Relaxed structures: Fm-3m La(100) on Im-3m W(110)

3 cells of La(100) on 6 of W(110), with [001] along [1-1-1]; the film is strained by +4.1% and −1.8% in the plane and −2.8% along its normal. The learned potential PET-MAD placed the film on the substrate, for up to three pairs of terminations. DFT then relaxed up to 6 Å on each side of the interface, with the rest of the substrate held and the rest of the film rigid, and the same atoms of each slab alone.

The interface (La15W36), relaxed in r2SCAN+rVV10:
51
Lattice="5.4713 0 0 -2.7356 7.7376 0 0 0 38.4" pbc="T T F"
W 0.913 1.292 7.314
W 3.648 1.292 7.314
W 0.001 3.872 7.314
W 2.737 3.872 7.314
W -0.911 6.451 7.314
W 1.825 6.451 7.314
W 0.001 0.001 9.465
W 2.737 0.001 9.465
W -0.911 2.58 9.465
W 1.825 2.58 9.465
W -1.823 5.16 9.465
W 0.913 5.16 9.465
W 0.912 1.29 11.693
W 3.648 1.29 11.693
W 0 3.869 11.693
W 2.736 3.869 11.693
W -0.912 6.448 11.693
W 1.824 6.448 11.693
W 2.736 0.001 13.925
W -0.912 2.579 13.927
W 1.824 2.579 13.92
W 0.911 5.157 13.925
W 3.645 5.161 13.922
W -2.734 7.735 13.922
W 0.909 1.288 16.153
W 3.657 1.293 16.162
W -0.009 3.866 16.162
W 2.739 3.871 16.153
W 1.809 6.445 16.157
W -0.897 6.451 16.157
W 0.019 0.018 18.313
W 1.825 2.579 18.278
W 3.63 5.14 18.315
W -0.91 2.581 18.422
W 0.925 5.19 18.407
W -0.012 7.707 18.406
La 1.829 2.602 21.027
La -0.926 5.272 20.984
La 1.847 7.663 20.985
La -0.917 2.615 23.761
La 1.811 5.218 23.767
La -0.872 7.71 23.755
La 4.561 0.021 26.352
La 1.825 2.6 26.352
La -0.911 5.179 26.352
La 1.819 0.005 29.087
La 4.555 2.584 29.087
La 1.819 5.163 29.087
La 1.813 2.572 31.418
La -0.923 5.152 31.418
La 1.813 7.731 31.418

The strained slab of Fm-3m La(100) alone (La15), relaxed in r2SCAN+rVV10:
15
Lattice="5.4713 0 0 -2.7356 7.7376 0 0 0 24" pbc="T T F"
La 4.58 0.036 7.129
La 1.842 2.615 7.125
La -0.891 5.197 7.122
La 1.844 0.038 9.501
La -0.892 2.613 9.498
La 1.845 5.197 9.495
La 4.581 0.035 11.997
La 1.845 2.614 11.997
La -0.891 5.193 11.997
La 1.84 0.019 14.732
La -0.896 2.598 14.732
La 1.84 5.177 14.732
La 4.569 0.007 17.062
La 1.833 2.587 17.062
La -0.903 5.166 17.062
